Relaxed crystal structures

YPd3 (Pm-3m), relaxed in r2SCAN:
{"group": "Pm-3m", "cell": {"a": 4.095}, "sites": [["Y", "1a", 0, 0, 0], ["Pd", "3c", 0, 0.5, 0.5]]}

LiPd3 (Pm-3m), relaxed in r2SCAN:
{"group": "Pm-3m", "cell": {"a": 3.847}, "sites": [["Li", "1a", 0, 0, 0], ["Pd", "3c", 0, 0.5, 0.5]]}

Pd3Au (Pm-3m), relaxed in r2SCAN:
{"group": "Pm-3m", "cell": {"a": 3.964}, "sites": [["Pd", "3c", 0, 0.5, 0.5], ["Au", "1a", 0, 0, 0]]}

Pd3Au (Pm-3m), relaxed in OFR2:
{"group": "Pm-3m", "cell": {"a": 3.936}, "sites": [["Pd", "3c", 0, 0.5, 0.5], ["Au", "1a", 0, 0, 0]]}
